Relaxed structures from a DFT study of interstitial H at the coincidence interface of tetragonal MoSi2(110) with N-terminated WC-type TaN(0001)

They can include metastable forms and reference structures, such as a clean host or a free molecule. Learned potentials proposed many of the starting structures, and made any amorphous part.

A periodic cell (HMo26N36Si52Ta27), relaxed in r2SCAN with the first 30 atoms held:
142
Lattice="9.0347 0 0 4.4959 7.8367 0 0.5034 -0.3891 24.8409" pbc="T T T"
Ta 1.524 0.861 20.766
Ta 4.496 0.863 20.803
Ta 2.999 3.505 20.783
Ta 9.02 3.482 20.843
Ta 4.472 6.081 20.781
Ta 7.511 6.122 20.767
Ta 10.539 6.083 20.791
Ta 7.519 0.87 20.866
Ta 6.007 3.479 20.857
N 9.16 1.657 22.003
N 10.509 4.342 21.984
N 4.483 4.357 21.986
N 7.504 4.51 22
N 12.018 6.946 21.991
N 2.969 1.717 22.114
N 5.902 1.678 22.077
N 5.995 6.963 22.062
N 8.972 6.95 22.118
Mo 2.975 -0.02 23.654
Si 9.589 1.343 23.716
Si 7.448 5.036 23.714
Si 5.285 6.551 23.707
Si 5.327 1.342 23.775
Si 2.987 2.552 23.764
Si 9.707 6.548 23.767
Mo 9.79 3.927 23.936
Mo 7.496 -0.088 23.971
Mo 5.165 3.935 23.969
Si 11.974 5.192 24.121
Si 7.537 2.621 24.21
Si 3.557 1.017 1.244
Si 5.861 7.582 1.182
Si 8.115 0.999 1.304
Mo 5.822 2.329 1.344
Mo 10.365 2.339 1.269
Si 3.592 3.64 1.303
Si 10.331 4.94 1.35
Si 5.811 4.978 1.302
Mo 8.092 6.265 1.268
Si 10.347 7.577 1.303
Si 8.127 3.665 1.407
Mo 12.621 6.265 1.353
Mo 2.449 0.39 3.546
Si 2.425 2.987 3.545
Si 9.188 6.915 3.542
Mo 6.963 0.397 3.573
Si 4.705 1.697 3.579
Si 9.242 1.698 3.551
Si 6.938 2.991 3.585
Mo 4.701 4.303 3.575
Mo 9.217 4.311 3.576
Si 6.965 5.633 3.551
Si 11.494 5.63 3.567
Si 4.685 6.919 3.568
Si 3.545 1.041 5.818
Si 8.07 1.045 5.826
Mo 5.819 2.355 5.837
Mo 10.334 2.358 5.817
Si 3.57 3.675 5.823
Si 8.089 3.672 5.834
Si 5.8 4.965 5.823
Si 10.328 4.97 5.838
Mo 8.073 6.278 5.818
Mo 12.587 6.284 5.83
Si 5.816 7.592 5.825
Si 10.341 7.59 5.826
Mo 2.42 0.403 8.086
Mo 6.951 0.406 8.109
Si 4.675 1.732 8.091
Si 9.198 1.705 8.091
Si 2.388 2.998 8.063
Si 6.93 3.032 8.099
Mo 4.67 4.343 8.085
Mo 9.201 4.327 8.089
Si 11.461 5.631 8.132
Si 6.954 5.655 8.063
Si 4.663 6.932 8.116
Si 9.19 6.935 8.072
Si 5.688 -0.092 10.301
Mo 10.299 2.337 10.323
Mo 5.749 2.462 10.259
Si 3.442 3.598 10.259
Si 5.928 5.022 10.288
Mo 12.593 6.237 10.332
Mo 8.074 6.332 10.31
Si 3.486 1.089 10.355
Si 8.01 1.225 10.391
Si 8.087 3.721 10.354
Si 10.293 4.869 10.415
Si 5.805 7.572 10.385
Si 4.578 4.448 12.076
Si 6.411 1.193 12.26
Mo 10.765 6.427 12.279
Mo 8.706 0.078 12.48
Si 7.615 6.829 12.625
Si 10.577 2.633 12.84
H 7.579 4.242 12.869
N 10.539 4.25 13.72
N 6.171 6.993 13.682
N 8.998 6.972 13.75
N 2.875 1.827 13.764
N 9.151 1.784 13.751
N 4.555 4.358 13.786
N 6.032 1.703 13.859
N 7.534 4.317 13.882
N 12.044 6.921 13.877
Ta 4.486 0.894 15.032
Ta 1.532 0.836 15.074
Ta 7.588 0.862 15.087
Ta 6.028 3.446 15.062
Ta 3.039 3.492 15.063
Ta 9.03 3.484 15.079
Ta 10.521 6.044 15.078
Ta 4.552 6.071 15.051
Ta 7.542 6.053 15.119
N 3.018 1.735 16.517
N 6.028 1.714 16.518
N 9.048 1.722 16.546
N 7.53 4.326 16.528
N 10.544 4.346 16.517
N 4.53 4.354 16.506
N 6.022 6.944 16.522
N 9.037 6.968 16.514
N 12.045 6.954 16.527
Ta 1.513 0.86 17.932
Ta 4.524 0.864 17.932
Ta 3.014 3.476 17.925
Ta 6.023 3.47 17.944
Ta 9.034 3.469 17.947
Ta 4.511 6.085 17.923
Ta 7.522 6.085 17.94
Ta 10.533 6.091 17.935
Ta 7.534 0.861 17.955
N 3.014 1.748 19.337
N 4.511 4.347 19.328
N 10.53 4.348 19.331
N 5.998 6.955 19.325
N 9.031 6.962 19.341
N 12.03 6.959 19.335
N 6.018 1.735 19.376
N 9.038 1.736 19.357
N 7.521 4.349 19.355

A periodic cell (HMo26N36Si52Ta27), relaxed in r2SCAN with the first 30 atoms held:
142
Lattice="9.0347 0 0 4.4959 7.8367 0 0.5034 -0.3891 24.8409" pbc="T T T"
Ta 1.524 0.861 20.766
Ta 4.496 0.863 20.803
Ta 2.999 3.505 20.783
Ta 9.02 3.482 20.843
Ta 4.472 6.081 20.781
Ta 7.511 6.122 20.767
Ta 10.539 6.083 20.791
Ta 7.519 0.87 20.866
Ta 6.007 3.479 20.857
N 9.16 1.657 22.003
N 10.509 4.342 21.984
N 4.483 4.357 21.986
N 7.504 4.51 22
N 12.018 6.946 21.991
N 2.969 1.717 22.114
N 5.902 1.678 22.077
N 5.995 6.963 22.062
N 8.972 6.95 22.118
Mo 2.975 -0.02 23.654
Si 9.589 1.343 23.716
Si 7.448 5.036 23.714
Si 5.285 6.551 23.707
Si 5.327 1.342 23.775
Si 2.987 2.552 23.764
Si 9.707 6.548 23.767
Mo 9.79 3.927 23.936
Mo 7.496 -0.088 23.971
Mo 5.165 3.935 23.969
Si 11.974 5.192 24.121
Si 7.537 2.621 24.21
Si 3.561 1.008 1.244
Si 5.864 7.574 1.182
Si 8.119 0.991 1.304
Mo 5.825 2.32 1.343
Mo 10.368 2.33 1.267
Si 3.595 3.632 1.302
Si 10.335 4.931 1.349
Si 5.814 4.97 1.302
Mo 8.096 6.256 1.267
Si 10.35 7.569 1.303
Si 8.13 3.656 1.407
Mo 12.624 6.257 1.352
Mo 2.455 0.374 3.545
Si 9.248 1.681 3.55
Si 2.432 2.971 3.543
Si 9.195 6.9 3.541
Mo 6.97 0.382 3.571
Si 4.711 1.681 3.577
Si 6.945 2.975 3.584
Mo 4.707 4.287 3.574
Mo 9.224 4.295 3.575
Si 6.971 5.617 3.55
Si 11.501 5.614 3.568
Si 4.692 6.903 3.568
Si 3.555 1.017 5.82
Si 8.079 1.021 5.828
Mo 5.829 2.331 5.834
Mo 10.343 2.335 5.814
Si 8.1 3.648 5.831
Si 3.579 3.651 5.818
Si 5.809 4.943 5.82
Si 10.337 4.946 5.839
Mo 8.083 6.255 5.816
Mo 12.595 6.261 5.829
Si 5.825 7.568 5.826
Si 10.349 7.568 5.823
Mo 2.432 0.371 8.08
Mo 6.962 0.376 8.11
Si 4.679 1.698 8.095
Si 9.211 1.675 8.089
Si 2.398 2.966 8.059
Si 6.939 3.004 8.089
Mo 4.681 4.314 8.076
Mo 9.215 4.297 8.089
Si 6.971 5.622 8.057
Si 11.478 5.602 8.127
Si 4.682 6.906 8.128
Si 9.205 6.906 8.072
Mo 5.759 2.438 10.248
Si 3.467 3.535 10.246
Si 5.68 -0.115 10.31
Mo 10.304 2.308 10.324
Si 8.099 3.665 10.343
Si 5.928 4.996 10.26
Mo 12.622 6.2 10.329
Mo 8.107 6.253 10.302
Si 3.482 1.012 10.388
Si 8.013 1.185 10.368
Si 10.366 4.826 10.393
Si 5.861 7.532 10.445
Si 4.572 4.443 12.065
Si 6.41 1.194 12.247
Mo 10.759 6.401 12.293
Mo 8.671 0.08 12.472
Si 8.227 5.634 12.641
Si 10.575 2.603 12.841
H 6.279 6.918 12.864
N 10.544 4.24 13.719
N 6.021 1.709 13.84
N 2.868 1.82 13.771
N 9.141 1.789 13.754
N 4.554 4.366 13.775
N 7.607 4.458 13.767
N 9.068 6.839 13.768
N 5.987 6.985 13.846
N 12.027 6.935 13.884
Ta 4.477 0.878 15.001
Ta 6.057 3.478 15.011
Ta 1.516 0.863 15.094
Ta 7.571 0.901 15.09
Ta 3.044 3.489 15.061
Ta 9.012 3.507 15.067
Ta 10.55 6.039 15.106
Ta 4.513 6.069 15.079
Ta 7.519 6.121 15.127
N 3.024 1.743 16.514
N 6.024 1.733 16.499
N 9.038 1.743 16.547
N 4.539 4.346 16.502
N 10.534 4.341 16.525
N 7.53 4.356 16.522
N 6.003 6.96 16.537
N 9.038 6.977 16.518
N 12.037 6.97 16.543
Ta 1.509 0.87 17.937
Ta 4.524 0.872 17.923
Ta 3.015 3.479 17.924
Ta 6.022 3.478 17.93
Ta 9.029 3.479 17.945
Ta 4.505 6.091 17.932
Ta 7.517 6.096 17.942
Ta 10.53 6.097 17.944
Ta 7.53 0.871 17.955
N 3.015 1.752 19.336
N 4.512 4.349 19.327
N 10.529 4.349 19.333
N 5.995 6.96 19.329
N 9.029 6.969 19.342
N 12.028 6.966 19.338
N 6.015 1.741 19.372
N 9.035 1.742 19.358
N 7.518 4.353 19.353

A periodic cell (HMo26N36Si52Ta27), relaxed in r2SCAN with the first 30 atoms held:
142
Lattice="9.0347 0 0 4.4959 7.8367 0 0.5034 -0.3891 24.8409" pbc="T T T"
Ta 1.524 0.861 20.766
Ta 4.496 0.863 20.803
Ta 2.999 3.505 20.783
Ta 9.02 3.482 20.843
Ta 4.472 6.081 20.781
Ta 7.511 6.122 20.767
Ta 10.539 6.083 20.791
Ta 7.519 0.87 20.866
Ta 6.007 3.479 20.857
N 9.16 1.657 22.003
N 10.509 4.342 21.984
N 4.483 4.357 21.986
N 7.504 4.51 22
N 12.018 6.946 21.991
N 2.969 1.717 22.114
N 5.902 1.678 22.077
N 5.995 6.963 22.062
N 8.972 6.95 22.118
Mo 2.975 -0.02 23.654
Si 9.589 1.343 23.716
Si 7.448 5.036 23.714
Si 5.285 6.551 23.707
Si 5.327 1.342 23.775
Si 2.987 2.552 23.764
Si 9.707 6.548 23.767
Mo 9.79 3.927 23.936
Mo 7.496 -0.088 23.971
Mo 5.165 3.935 23.969
Si 11.974 5.192 24.121
Si 7.537 2.621 24.21
Si 3.57 1.005 1.246
Si 5.873 7.571 1.183
Si 8.127 0.988 1.305
Mo 5.835 2.317 1.347
Mo 10.378 2.327 1.271
Si 3.604 3.629 1.305
Si 5.822 4.966 1.304
Mo 8.105 6.252 1.271
Si 10.36 7.566 1.306
Si 8.14 3.651 1.408
Si 10.344 4.928 1.351
Mo 12.633 6.253 1.354
Mo 2.473 0.368 3.55
Si 2.449 2.965 3.548
Si 9.212 6.894 3.545
Mo 6.988 0.376 3.577
Si 4.729 1.675 3.582
Si 9.266 1.676 3.554
Si 6.962 2.969 3.587
Mo 4.724 4.282 3.58
Mo 9.241 4.289 3.579
Si 6.988 5.611 3.553
Si 11.518 5.609 3.57
Si 4.709 6.897 3.57
Si 3.58 1.009 5.826
Si 8.106 1.014 5.831
Mo 5.854 2.324 5.842
Mo 10.369 2.327 5.821
Si 3.603 3.642 5.827
Si 8.126 3.639 5.838
Si 5.835 4.934 5.825
Si 10.363 4.936 5.841
Mo 8.108 6.245 5.822
Mo 12.622 6.251 5.838
Si 5.851 7.559 5.829
Si 10.377 7.56 5.831
Mo 2.465 0.362 8.082
Mo 6.999 0.365 8.123
Si 4.712 1.685 8.099
Si 9.244 1.66 8.108
Si 2.43 2.953 8.069
Si 6.978 2.988 8.091
Mo 4.711 4.305 8.1
Mo 9.248 4.282 8.094
Si 7 5.608 8.06
Si 11.507 5.594 8.138
Si 4.721 6.905 8.127
Si 9.24 6.894 8.068
Si 5.712 -0.134 10.295
Mo 10.346 2.287 10.338
Mo 5.807 2.417 10.264
Si 3.488 3.533 10.26
Si 8.14 3.644 10.335
Si 5.975 4.999 10.273
Mo 12.675 6.142 10.345
Mo 8.138 6.243 10.288
Si 3.52 0.995 10.372
Si 8.066 1.144 10.447
Si 10.378 4.826 10.419
Si 5.908 7.511 10.481
Si 4.795 4.149 12.072
H 12.526 5.895 12.08
Si 6.399 1.143 12.262
Mo 10.697 6.425 12.31
Mo 8.781 0.036 12.596
Si 7.996 5.779 12.649
Si 10.576 2.632 12.836
N 10.535 4.236 13.733
N 6.014 1.709 13.844
N 2.853 1.837 13.78
N 9.133 1.805 13.756
N 4.545 4.34 13.763
N 7.57 4.48 13.764
N 9.029 6.856 13.767
N 5.939 6.985 13.815
N 11.976 6.954 13.928
Ta 4.46 0.879 15.004
Ta 6.047 3.481 15.017
Ta 8.986 3.524 15.048
Ta 1.499 0.831 15.067
Ta 7.562 0.912 15.099
Ta 3.04 3.491 15.058
Ta 10.518 6.04 15.104
Ta 4.514 6.084 15.057
Ta 7.477 6.141 15.117
N 3.013 1.742 16.51
N 6.013 1.734 16.503
N 9.023 1.74 16.548
N 4.531 4.35 16.498
N 10.521 4.342 16.514
N 7.516 4.362 16.517
N 5.98 6.96 16.549
N 9.018 6.98 16.513
N 12.025 6.978 16.551
Ta 1.499 0.873 17.933
Ta 4.514 0.874 17.924
Ta 3.006 3.479 17.921
Ta 6.013 3.48 17.931
Ta 9.019 3.48 17.94
Ta 4.493 6.091 17.932
Ta 7.507 6.097 17.943
Ta 10.519 6.1 17.943
Ta 7.519 0.872 17.958
N 3.009 1.753 19.334
N 4.505 4.349 19.325
N 10.522 4.349 19.33
N 5.989 6.962 19.328
N 9.024 6.97 19.341
N 12.021 6.966 19.339
N 6.008 1.742 19.372
N 9.031 1.744 19.356
N 7.513 4.354 19.351

A periodic cell (HMo26N36Si52Ta27), relaxed in r2SCAN with the first 30 atoms held:
142
Lattice="9.0347 0 0 4.4959 7.8367 0 0.5034 -0.3891 24.8409" pbc="T T T"
Ta 1.524 0.861 20.766
Ta 4.496 0.863 20.803
Ta 2.999 3.505 20.783
Ta 9.02 3.482 20.843
Ta 4.472 6.081 20.781
Ta 7.511 6.122 20.767
Ta 10.539 6.083 20.791
Ta 7.519 0.87 20.866
Ta 6.007 3.479 20.857
N 9.16 1.657 22.003
N 10.509 4.342 21.984
N 4.483 4.357 21.986
N 7.504 4.51 22
N 12.018 6.946 21.991
N 2.969 1.717 22.114
N 5.902 1.678 22.077
N 5.995 6.963 22.062
N 8.972 6.95 22.118
Mo 2.975 -0.02 23.654
Si 9.589 1.343 23.716
Si 7.448 5.036 23.714
Si 5.285 6.551 23.707
Si 5.327 1.342 23.775
Si 2.987 2.552 23.764
Si 9.707 6.548 23.767
Mo 9.79 3.927 23.936
Mo 7.496 -0.088 23.971
Mo 5.165 3.935 23.969
Si 11.974 5.192 24.121
Si 7.537 2.621 24.21
Si 3.568 1.007 1.244
Si 5.871 7.573 1.182
Si 8.126 0.99 1.303
Mo 5.832 2.319 1.344
Mo 10.376 2.329 1.268
Si 3.602 3.631 1.303
Si 10.342 4.93 1.35
Si 5.821 4.968 1.302
Mo 8.103 6.254 1.267
Si 10.357 7.567 1.304
Si 8.138 3.654 1.406
Mo 12.632 6.256 1.352
Mo 2.469 0.372 3.545
Si 2.446 2.97 3.544
Si 9.208 6.898 3.541
Mo 6.984 0.38 3.572
Si 4.725 1.679 3.578
Si 9.262 1.68 3.55
Si 6.959 2.974 3.584
Mo 4.721 4.285 3.574
Mo 9.237 4.294 3.575
Si 6.984 5.615 3.551
Si 11.515 5.613 3.569
Si 4.705 6.901 3.567
Si 3.575 1.016 5.819
Si 8.101 1.018 5.827
Mo 5.849 2.33 5.834
Mo 10.364 2.332 5.815
Si 3.599 3.65 5.822
Si 8.12 3.645 5.832
Si 5.828 4.94 5.823
Si 10.358 4.943 5.838
Mo 8.102 6.252 5.816
Mo 12.616 6.258 5.83
Si 5.843 7.565 5.824
Si 10.371 7.566 5.825
Mo 2.457 0.369 8.076
Mo 6.991 0.374 8.11
Si 4.712 1.698 8.091
Si 9.237 1.67 8.095
Si 2.425 2.967 8.06
Si 6.968 2.995 8.09
Mo 4.706 4.31 8.086
Mo 9.241 4.291 8.088
Si 6.993 5.616 8.058
Si 11.506 5.602 8.134
Si 4.708 6.904 8.135
Si 9.234 6.9 8.061
Si 5.715 -0.131 10.293
Si 3.524 1.009 10.329
Mo 10.333 2.303 10.324
Mo 5.796 2.425 10.255
Si 3.498 3.539 10.265
Si 8.126 3.654 10.337
Si 5.97 4.982 10.277
Mo 8.136 6.247 10.287
Mo 12.649 6.202 10.346
Si 8.059 1.147 10.421
Si 10.383 4.84 10.391
Si 5.911 7.522 10.457
Si 4.599 4.472 12.071
Si 6.418 1.154 12.255
Mo 10.742 6.411 12.293
Mo 8.76 -0.015 12.547
Si 7.979 5.806 12.66
Si 10.409 2.71 12.798
H 3.387 1.504 12.895
N 2.817 1.852 13.672
N 10.518 4.267 13.718
N 6.01 1.705 13.84
N 9.116 1.798 13.752
N 4.536 4.353 13.778
N 7.576 4.486 13.767
N 9.032 6.872 13.777
N 5.955 6.977 13.798
N 11.999 6.922 13.9
Ta 6.042 3.483 15.01
Ta 1.491 0.829 15.06
Ta 4.513 0.848 15.056
Ta 7.56 0.895 15.091
Ta 3.037 3.501 15.05
Ta 8.991 3.523 15.063
Ta 10.523 6.045 15.106
Ta 4.52 6.084 15.067
Ta 7.481 6.138 15.125
N 3.015 1.738 16.492
N 6.02 1.729 16.506
N 9.025 1.739 16.542
N 4.525 4.345 16.493
N 10.521 4.343 16.512
N 7.513 4.361 16.521
N 5.984 6.967 16.544
N 9.026 6.974 16.527
N 12.026 6.975 16.55
Ta 1.501 0.874 17.929
Ta 4.515 0.873 17.932
Ta 3.005 3.476 17.917
Ta 6.013 3.479 17.931
Ta 9.02 3.478 17.942
Ta 4.494 6.092 17.933
Ta 7.508 6.096 17.948
Ta 10.523 6.096 17.945
Ta 7.523 0.87 17.957
N 3.009 1.753 19.333
N 4.505 4.347 19.324
N 10.524 4.348 19.33
N 5.99 6.963 19.328
N 9.025 6.967 19.344
N 12.023 6.966 19.338
N 6.012 1.742 19.373
N 9.033 1.743 19.355
N 7.513 4.353 19.352

A periodic cell (HMo26N36Si52Ta27), relaxed in r2SCAN with the first 30 atoms held:
142
Lattice="9.0347 0 0 4.4959 7.8367 0 0.5034 -0.3891 24.8409" pbc="T T T"
Ta 1.524 0.861 20.766
Ta 4.496 0.863 20.803
Ta 2.999 3.505 20.783
Ta 9.02 3.482 20.843
Ta 4.472 6.081 20.781
Ta 7.511 6.122 20.767
Ta 10.539 6.083 20.791
Ta 7.519 0.87 20.866
Ta 6.007 3.479 20.857
N 9.16 1.657 22.003
N 10.509 4.342 21.984
N 4.483 4.357 21.986
N 7.504 4.51 22
N 12.018 6.946 21.991
N 2.969 1.717 22.114
N 5.902 1.678 22.077
N 5.995 6.963 22.062
N 8.972 6.95 22.118
Mo 2.975 -0.02 23.654
Si 9.589 1.343 23.716
Si 7.448 5.036 23.714
Si 5.285 6.551 23.707
Si 5.327 1.342 23.775
Si 2.987 2.552 23.764
Si 9.707 6.548 23.767
Mo 9.79 3.927 23.936
Mo 7.496 -0.088 23.971
Mo 5.165 3.935 23.969
Si 11.974 5.192 24.121
Si 7.537 2.621 24.21
Si 3.564 1.007 1.25
Si 5.866 7.573 1.186
Si 8.121 0.99 1.307
Mo 5.828 2.319 1.344
Mo 10.371 2.329 1.269
Si 3.597 3.631 1.306
Si 5.817 4.969 1.306
Mo 8.098 6.254 1.268
Si 10.353 7.567 1.307
Si 8.132 3.654 1.41
Si 10.338 4.931 1.353
Mo 12.627 6.256 1.353
Mo 2.46 0.372 3.548
Si 9.2 6.898 3.549
Mo 6.975 0.379 3.574
Si 4.717 1.679 3.585
Si 9.252 1.679 3.558
Si 2.437 2.97 3.55
Si 6.95 2.973 3.59
Mo 4.712 4.285 3.576
Mo 9.229 4.294 3.578
Si 6.976 5.615 3.558
Si 11.505 5.612 3.574
Si 4.696 6.901 3.573
Si 3.564 1.016 5.828
Si 8.085 1.018 5.837
Mo 5.837 2.328 5.835
Mo 10.351 2.332 5.82
Si 3.586 3.648 5.829
Si 8.106 3.645 5.842
Si 5.818 4.94 5.83
Si 10.344 4.942 5.85
Mo 8.09 6.252 5.823
Mo 12.601 6.259 5.829
Si 5.832 7.565 5.834
Si 10.355 7.564 5.838
Mo 2.439 0.368 8.086
Mo 6.969 0.371 8.116
Si 4.694 1.69 8.103
Si 9.22 1.672 8.102
Si 2.414 2.964 8.078
Si 6.951 2.994 8.104
Mo 4.685 4.306 8.067
Mo 9.224 4.291 8.1
Si 6.988 5.623 8.072
Si 11.482 5.601 8.136
Si 4.684 6.905 8.124
Si 9.211 6.899 8.101
Si 5.933 4.986 10.241
Si 5.679 -0.135 10.335
Mo 10.333 2.295 10.329
Mo 5.777 2.425 10.256
Si 3.501 3.576 10.282
Mo 8.087 6.249 10.338
Mo 12.617 6.195 10.335
Si 3.505 1.021 10.386
Si 8.047 1.167 10.397
Si 8.109 3.658 10.389
Si 10.328 4.814 10.421
Si 5.865 7.54 10.422
Si 4.694 4.461 12.122
Si 6.453 1.172 12.264
Mo 10.841 6.371 12.275
Mo 8.761 0.046 12.512
Si 6.923 5.63 12.547
Si 10.59 2.629 12.831
H 8.794 7.077 12.858
N 9.152 1.786 13.74
N 10.543 4.263 13.699
N 6.035 6.834 13.702
N 2.872 1.835 13.777
N 4.507 4.341 13.828
N 7.467 4.464 13.78
N 6.027 1.701 13.852
N 12.034 6.924 13.897
N 9.093 7.009 13.859
Ta 4.478 0.92 15.04
Ta 6.03 3.465 15.049
Ta 8.98 3.533 15.017
Ta 1.527 0.82 15.053
Ta 7.6 0.901 15.078
Ta 3.02 3.493 15.077
Ta 10.539 6.042 15.089
Ta 4.524 6.074 15.078
Ta 7.55 6.117 15.109
N 3 1.745 16.519
N 6.027 1.731 16.513
N 9.042 1.739 16.532
N 10.52 4.345 16.512
N 4.53 4.353 16.52
N 7.522 4.355 16.519
N 6.01 6.952 16.528
N 9.042 6.984 16.516
N 12.04 6.971 16.54
Ta 1.506 0.869 17.925
Ta 4.52 0.874 17.933
Ta 3.006 3.481 17.928
Ta 6.02 3.479 17.94
Ta 9.025 3.479 17.931
Ta 4.505 6.092 17.932
Ta 7.519 6.097 17.937
Ta 10.528 6.099 17.938
Ta 7.529 0.87 17.952
N 3.01 1.752 19.336
N 4.509 4.35 19.33
N 10.524 4.35 19.329
N 5.996 6.961 19.326
N 9.029 6.968 19.341
N 12.026 6.966 19.336
N 6.016 1.74 19.375
N 9.036 1.744 19.352
N 7.52 4.354 19.351

A periodic cell (HMo26N36Si52Ta27), relaxed in r2SCAN with the first 30 atoms held:
142
Lattice="9.0347 0 0 4.4959 7.8367 0 0.5034 -0.3891 24.8409" pbc="T T T"
Ta 1.524 0.861 20.766
Ta 4.496 0.863 20.803
Ta 2.999 3.505 20.783
Ta 9.02 3.482 20.843
Ta 4.472 6.081 20.781
Ta 7.511 6.122 20.767
Ta 10.539 6.083 20.791
Ta 7.519 0.87 20.866
Ta 6.007 3.479 20.857
N 9.16 1.657 22.003
N 10.509 4.342 21.984
N 4.483 4.357 21.986
N 7.504 4.51 22
N 12.018 6.946 21.991
N 2.969 1.717 22.114
N 5.902 1.678 22.077
N 5.995 6.963 22.062
N 8.972 6.95 22.118
Mo 2.975 -0.02 23.654
Si 9.589 1.343 23.716
Si 7.448 5.036 23.714
Si 5.285 6.551 23.707
Si 5.327 1.342 23.775
Si 2.987 2.552 23.764
Si 9.707 6.548 23.767
Mo 9.79 3.927 23.936
Mo 7.496 -0.088 23.971
Mo 5.165 3.935 23.969
Si 11.974 5.192 24.121
Si 7.537 2.621 24.21
Si 3.569 1.007 1.244
Si 5.872 7.573 1.182
Si 8.127 0.99 1.304
Mo 5.834 2.319 1.347
Mo 10.377 2.329 1.272
Si 3.603 3.631 1.304
Si 5.821 4.968 1.303
Mo 8.104 6.255 1.272
Si 10.359 7.568 1.304
Si 8.139 3.654 1.407
Si 10.343 4.929 1.35
Mo 12.632 6.256 1.354
Si 2.447 2.969 3.546
Si 9.21 6.897 3.543
Mo 2.471 0.372 3.551
Mo 6.986 0.38 3.577
Si 4.728 1.68 3.58
Si 9.264 1.68 3.553
Si 6.961 2.973 3.585
Mo 4.723 4.285 3.579
Mo 9.239 4.293 3.58
Si 6.987 5.615 3.552
Si 11.516 5.612 3.569
Si 4.707 6.901 3.569
Si 3.577 1.016 5.82
Si 8.102 1.019 5.829
Mo 5.851 2.33 5.84
Mo 10.366 2.333 5.826
Si 3.601 3.65 5.825
Si 8.123 3.645 5.836
Si 5.831 4.939 5.825
Si 10.36 4.942 5.841
Mo 8.106 6.251 5.824
Mo 12.619 6.257 5.834
Si 5.848 7.567 5.826
Si 10.374 7.566 5.827
Mo 2.463 0.366 8.092
Mo 6.992 0.372 8.114
Si 4.718 1.698 8.089
Si 9.239 1.671 8.104
Si 2.433 2.967 8.073
Si 6.975 2.994 8.093
Mo 4.71 4.312 8.091
Mo 9.241 4.294 8.105
Si 6.996 5.614 8.062
Si 11.505 5.604 8.138
Si 4.704 6.903 8.118
Si 9.234 6.901 8.065
Mo 5.811 2.418 10.249
Si 5.726 -0.132 10.293
Si 3.549 1.057 10.333
Mo 10.352 2.296 10.336
Si 3.513 3.558 10.291
Si 5.957 4.965 10.274
Mo 12.655 6.216 10.333
Mo 8.113 6.274 10.334
Si 8.066 1.139 10.45
Si 8.131 3.642 10.351
Si 10.42 4.831 10.389
Si 5.845 7.542 10.394
H 7.326 6.885 11.802
Si 4.621 4.464 12.089
Si 6.406 1.145 12.259
Mo 10.724 6.396 12.292
Mo 8.794 -0.032 12.594
Si 8.27 5.611 12.653
Si 10.569 2.608 12.841
N 10.53 4.222 13.734
N 6.016 1.706 13.836
N 2.849 1.831 13.787
N 9.137 1.786 13.765
N 4.536 4.354 13.795
N 7.593 4.457 13.755
N 9.055 6.844 13.766
N 5.91 6.992 13.827
N 11.991 6.919 13.902
Ta 4.465 0.873 15.002
Ta 6.044 3.478 15.013
Ta 1.498 0.831 15.076
Ta 7.558 0.904 15.095
Ta 3.042 3.485 15.062
Ta 8.991 3.509 15.065
Ta 10.53 6.038 15.111
Ta 4.514 6.084 15.075
Ta 7.472 6.141 15.088
N 3.016 1.739 16.515
N 6.014 1.732 16.499
N 9.023 1.737 16.549
N 4.531 4.345 16.507
N 10.524 4.339 16.52
N 7.517 4.362 16.51
N 9.017 6.975 16.508
N 12.024 6.978 16.55
N 5.986 6.96 16.553
Ta 1.501 0.871 17.936
Ta 4.515 0.871 17.922
Ta 3.008 3.477 17.925
Ta 6.015 3.478 17.929
Ta 9.019 3.479 17.943
Ta 4.495 6.09 17.936
Ta 7.508 6.095 17.936
Ta 10.519 6.098 17.944
Ta 7.52 0.871 17.957
N 3.011 1.752 19.335
N 4.507 4.347 19.327
N 10.523 4.349 19.332
N 5.991 6.96 19.328
N 9.023 6.968 19.34
N 12.021 6.965 19.339
N 6.009 1.741 19.371
N 9.031 1.743 19.357
N 7.513 4.355 19.35
